Relaxed point defects in CaTiO3 (Pnma)

Each is one defect in a periodic cell, named by the atoms that it adds and removes. Nearby atoms may have rearranged, and its site needn't be the most stable one. Unless it was free, the lattice is the bulk crystal's, which may come from another functional.

Mn in place of one Ti atom (Ca40MnO120Ti39, atomic moments summing to 2.9 μB), relaxed in r2SCAN:
200
Lattice="5.4507 7.6239 -10.7247 5.4507 -7.6239 -10.7247 -10.9014 7.6239 -5.3623" pbc="T T T"
O 2.827 5.717 -24.542
Ca -0.22 5.733 -24.115
O 1.143 4.124 -23.008
O 1.147 7.312 -23.007
O 3.871 4.116 -22.572
O -1.568 7.319 -22.589
Ti -0.003 3.816 -21.451
Ca 2.494 5.716 -21.497
Ti 0.001 7.626 -21.451
Ca 8.439 1.88 -21.399
Ti 5.454 3.808 -21.449
Ca -2.494 9.531 -21.411
O 0.097 5.721 -21.035
O 7.034 0.306 -20.325
O 1.581 3.51 -20.329
O 7.038 3.501 -20.332
O 1.58 7.932 -20.328
O 9.779 0.284 -19.927
O -1.147 3.508 -19.891
O 4.309 3.505 -19.889
O -1.147 7.931 -19.894
O -2.63 5.718 -19.174
O 2.824 5.718 -19.177
Ti 8.186 -0.006 -18.78
Ca 0.225 1.908 -18.816
Ca 5.69 1.904 -18.817
Ti -2.727 3.811 -18.771
Ti 2.725 3.811 -18.767
Ti -2.725 7.625 -18.767
Ca 0.228 9.532 -18.814
Ti -2.729 11.435 -18.764
Ca -0.23 5.718 -18.717
O -2.822 1.908 -18.358
O 2.623 1.905 -18.359
O 8.103 1.9 -18.376
O -2.825 9.529 -18.355
O 6.609 -0.303 -17.653
O -4.314 11.733 -17.65
O 1.143 -0.306 -17.645
O -4.311 4.098 -17.645
O 1.143 4.116 -17.645
O 6.598 4.113 -17.647
O -4.308 7.319 -17.645
O 1.146 7.32 -17.641
O 3.874 -0.307 -17.21
O -1.583 4.12 -17.21
O 3.87 4.118 -17.208
O -1.579 7.319 -17.208
O -0.108 1.906 -16.496
O 5.354 1.904 -16.497
O -0.1 9.53 -16.493
Ca 2.496 -1.908 -16.133
Ca 7.952 -1.903 -16.137
Mn -5.45 0.002 -16.085
Ti -0.005 0.001 -16.089
Ti 5.454 -0.001 -16.088
Ti -5.447 3.799 -16.081
Ti -0.006 3.811 -16.087
Ti 5.451 3.812 -16.083
Ca -2.954 5.716 -16.133
Ca 2.497 5.715 -16.124
Ti 0.001 7.626 -16.083
Ca -2.523 1.895 -16.039
Ca 2.957 1.907 -16.04
Ca -2.499 9.537 -16.034
O 5.555 -1.906 -15.68
O -5.352 5.707 -15.684
O 0.099 5.72 -15.675
O 5.549 5.716 -15.669
O -5.372 13.379 -15.712
O 7.031 -4.12 -14.964
O -3.909 0.28 -14.985
O 1.577 0.306 -14.963
O 7.035 0.306 -14.966
O -3.867 3.515 -14.964
O 1.58 3.51 -14.964
O 7.033 3.502 -14.966
O -3.872 7.927 -14.965
O 1.587 7.926 -14.952
O -3.878 11.157 -14.966
O -1.167 0.308 -14.542
O 4.307 0.304 -14.53
O -1.146 3.508 -14.527
O 4.304 3.501 -14.529
O -1.143 7.93 -14.524
O -1.146 11.128 -14.527
O 2.832 -1.909 -13.81
O -2.623 5.72 -13.813
O 2.84 5.721 -13.795
Ca -5.228 1.887 -13.479
Ca 0.223 1.903 -13.458
Ca 5.68 1.906 -13.451
Ca -5.225 9.537 -13.453
Ca 0.231 9.529 -13.453
Ti 2.726 -3.815 -13.407
Ca -0.232 -1.907 -13.359
Ca 5.225 -1.915 -13.358
Ti -2.737 -0.006 -13.414
Ti 2.726 0 -13.406
Ti -2.725 3.813 -13.405
Ti 2.725 3.81 -13.406
Ca -5.68 5.716 -13.359
Ca -0.224 5.72 -13.353
Ti -2.726 7.623 -13.404
Ti 2.74 7.629 -13.395
Ti -2.726 11.438 -13.404
Ca 5.228 5.737 -13.33
O -2.84 1.9 -13.016
O 2.622 1.903 -12.998
O -2.833 9.532 -13.001
O 1.146 -3.504 -12.285
O 1.143 -0.307 -12.287
O -4.303 4.122 -12.281
O 1.145 4.115 -12.284
O -4.306 7.319 -12.281
O 1.165 7.315 -12.269
O -1.589 -0.303 -11.861
O 3.878 -3.534 -11.846
O 3.872 -0.305 -11.846
O -7.033 4.121 -11.845
O -1.581 4.113 -11.846
O 3.867 4.107 -11.847
O -7.034 7.316 -11.846
O -1.576 7.318 -11.848
O 3.908 7.344 -11.827
O -7.032 11.742 -11.846
O 5.373 -5.756 -11.099
O -5.549 1.907 -11.141
O -0.1 1.903 -11.137
O 5.353 1.914 -11.127
O -5.556 9.53 -11.131
O -0.103 9.527 -11.135
Ca 2.499 -1.915 -10.777
Ca -2.957 5.716 -10.771
Ca 2.523 5.728 -10.771
Ti -0.001 -0.002 -10.728
Ti 5.451 0 -10.725
Ca -2.497 1.908 -10.687
Ca 2.955 1.907 -10.679
Ti -5.451 3.811 -10.728
Ti 0.006 3.812 -10.724
Ti 5.447 3.825 -10.728
Ti -5.455 7.624 -10.722
Ti 0.005 7.622 -10.722
Ca -7.952 9.526 -10.673
Ca -2.496 9.531 -10.678
O 0.1 -1.907 -10.318
O -5.354 5.719 -10.315
O 0.108 5.716 -10.315
O 1.579 0.304 -9.604
O -3.87 3.504 -9.604
O 1.583 3.502 -9.601
O -3.874 7.93 -9.6
O 4.314 -4.111 -9.161
O -1.147 0.303 -9.171
O 4.308 0.304 -9.166
O -6.599 3.51 -9.165
O -1.144 3.507 -9.166
O 4.311 3.524 -9.166
O -6.607 7.926 -9.16
O -1.143 7.929 -9.165
O 2.825 -1.907 -8.457
O -2.623 5.718 -8.452
O 2.822 5.716 -8.452
O -8.102 5.723 -8.435
Ca 0.229 1.905 -8.093
Ti 2.727 -3.811 -8.046
Ca -0.23 -1.909 -7.997
Ti -2.726 0 -8.043
Ti 2.725 -0.002 -8.045
Ti -2.726 3.812 -8.044
Ti 2.726 3.812 -8.04
Ca -5.69 5.719 -7.995
Ca -0.226 5.715 -7.995
Ti -8.189 7.629 -8.03
Ti -2.725 7.624 -8.043
O -2.825 1.905 -7.634
O 2.63 1.905 -7.636
O 1.147 -0.308 -6.917
O -4.309 4.119 -6.922
O 1.147 4.116 -6.92
O -9.777 7.34 -6.884
O -1.58 -0.309 -6.484
O -7.039 4.122 -6.479
O -1.581 4.114 -6.483
O -7.033 7.317 -6.486
O -0.097 1.902 -5.776
Ca 2.494 -1.908 -5.4
Ti -0.001 -0.003 -5.36
Ti -5.455 3.815 -5.363
Ti 0.002 3.807 -5.36
Ca -8.438 5.744 -5.41
Ca -2.495 1.906 -5.314
O -5.348 5.72 -4.952
O 1.569 0.304 -4.223
O -3.871 3.507 -4.238
O -1.148 0.312 -3.805
O -1.143 3.499 -3.804
Ca 0.22 1.891 -2.695
O -2.827 1.906 -2.268

One O vacancy (Ca16O47Ti16, net moment 2 μB), relaxed in HSE06:
79
Lattice="0 0 10.7091 -5.4346 7.6104 5.3545 0 -15.2208 -21.4182" pbc="T T T"
O -0.042 -13.265 -16.49
Ca -2.941 -9.517 -16.124
Ti -0.094 -11.45 -15.862
O -1.108 -11.735 -14.442
O -2.589 -9.513 -13.787
Ti -2.713 -7.627 -13.384
Ca -0.201 -9.48 -13.318
O -4.294 -7.923 -12.273
O -1.592 -11.132 -11.811
O -1.579 -7.884 -11.828
O -0.073 -13.317 -11.053
Ti -0.009 -11.405 -10.701
Ca -2.923 -9.486 -10.727
Ti -5.414 -7.613 -10.707
O -3.856 -7.33 -9.589
O -1.133 -11.702 -9.148
O -1.127 -7.338 -9.138
O -2.622 -9.508 -8.412
Ti -2.695 -11.414 -8.048
Ca -0.28 -9.403 -8.037
Ti -2.716 -7.604 -8.033
Ca -5.21 -5.778 -7.993
Ti -2.704 -3.807 -8.013
O -2.821 -5.706 -7.665
O -4.288 -7.882 -6.91
O -4.297 -3.538 -6.905
O -1.418 -11.09 -6.518
O -1.578 -7.894 -6.464
O -1.593 -3.542 -6.429
O -0.08 -5.711 -5.75
Ca -2.506 -5.743 -5.36
Ca -2.939 -1.879 -5.377
Ti -5.417 -7.617 -5.349
O -5.342 -1.899 -4.98
O -3.85 -7.329 -4.229
O -3.879 -4.08 -4.117
O -1.13 -7.321 -3.788
O -1.068 -4.161 -3.767
O -2.674 -1.967 -2.995
Ca -5.251 -5.796 -2.776
Ti -2.507 -3.878 -2.782
Ti -2.724 0.003 -2.66
Ca -0.174 -1.857 -2.625
O -2.908 -5.658 -2.227
O -4.302 -0.273 -1.573
O -1.666 -3.531 -1.09
O -1.557 -0.261 -1.135
O -0.088 -5.702 -0.384
Ti -5.414 0.015 -0.008
Ca -2.487 -5.711 0.055
Ca -2.814 -1.819 0.073
O -5.237 -1.951 0.315
O -3.818 -4.062 1.038
O -3.845 0.284 1.123
O -1.15 0.24 1.547
O -1.118 -4.077 1.583
O -2.618 -1.904 2.35
Ca -5.129 1.847 2.644
Ca -0.233 -1.887 2.701
Ti -2.703 0.002 2.705
O -2.78 1.911 3.076
O -4.294 -0.266 3.796
O -4.273 4.099 3.804
O -1.571 -0.262 4.249
Ti -5.434 0.008 5.35
Ca -2.519 1.84 5.392
Ti -5.42 3.794 5.364
O -5.356 5.703 5.724
O -3.851 0.264 6.472
O -3.828 3.523 6.46
O -1.143 0.28 6.904
Ca -5.212 1.884 7.98
Ti -2.764 3.818 8.076
O -2.823 1.905 8.419
O -4.313 4.115 9.128
Ti -5.386 3.808 10.66
Ca -2.479 1.895 10.751
O -5.343 5.702 11.107
O -3.829 3.519 11.814
